Relaxed crystal structures

CuMgInTe3 (P-4), relaxed in r2SCAN:
{"group": "P-4", "cell": {"a": 6.306, "c": 18.989}, "sites": [["Mg", "1a", 0, 0, 0], ["Mg", "1c", 0.5, 0.5, 0], ["Mg", "2g", 0, 0.5, 0.4996], ["Cu", "2g", 0, 0.5, 0.17], ["In", "2g", 0, 0.5, 0.8312], ["Cu", "2e", 0, 0, 0.33], ["In", "2f", 0.5, 0.5, 0.331], ["Te", "4h", 0.2346, 0.2658, 0.0878], ["Te", "4h", 0.2187, 0.7501, 0.25], ["Te", "4h", 0.2352, 0.2341, 0.4121]]}

Cu2HgSnTeSe3 (Cm), relaxed in r2SCAN:
{"group": "Cm", "cell": {"a": 8.442, "b": 8.428, "c": 7.186, "beta": 125.46}, "sites": [["Cu", "4b", 0, 0.2367, 0], ["Hg", "2a", 0.4924, 0, 0.4825], ["Sn", "2a", 0.9781, 0, 0.4819], ["Te", "2a", 0.3809, 0, 0.7802], ["Se", "2a", 0.8856, 0, 0.7687], ["Se", "4b", 0.3513, 0.2577, 0.2063]]}

Cu2HgSnTeSe3 (Cm), relaxed in r2SCANh:
{"group": "Cm", "cell": {"a": 8.44, "b": 8.405, "c": 7.174, "beta": 125.51}, "sites": [["Cu", "4b", 0, 0.2362, 0], ["Hg", "2a", 0.492, 0, 0.4827], ["Sn", "2a", 0.9789, 0, 0.4821], ["Te", "2a", 0.3792, 0, 0.7778], ["Se", "2a", 0.8836, 0, 0.7635], ["Se", "4b", 0.3527, 0.2586, 0.2091]]}

CsNdCuTe3 (Cmcm), relaxed in r2SCAN:
{"group": "Cmcm", "cell": {"a": 4.324, "b": 17.531, "c": 11.739}, "sites": [["Cs", "4c", 0, 0.2598, 0.25], ["Nd", "4a", 0, 0, 0], ["Cu", "4c", 0, 0.5314, 0.25], ["Te", "4c", 0, 0.9407, 0.25], ["Te", "8f", 0, 0.3788, 0.5724]]}

BaNdCuTe3 (Cmcm), relaxed in r2SCAN:
{"group": "Cmcm", "cell": {"a": 4.496, "b": 14.99, "c": 11.724}, "sites": [["Ba", "4c", 0, 0.2514, 0.25], ["Nd", "4a", 0, 0, 0], ["Cu", "4c", 0, 0.532, 0.25], ["Te", "4c", 0, 0.9292, 0.25], ["Te", "8f", 0, 0.3615, 0.5692]]}
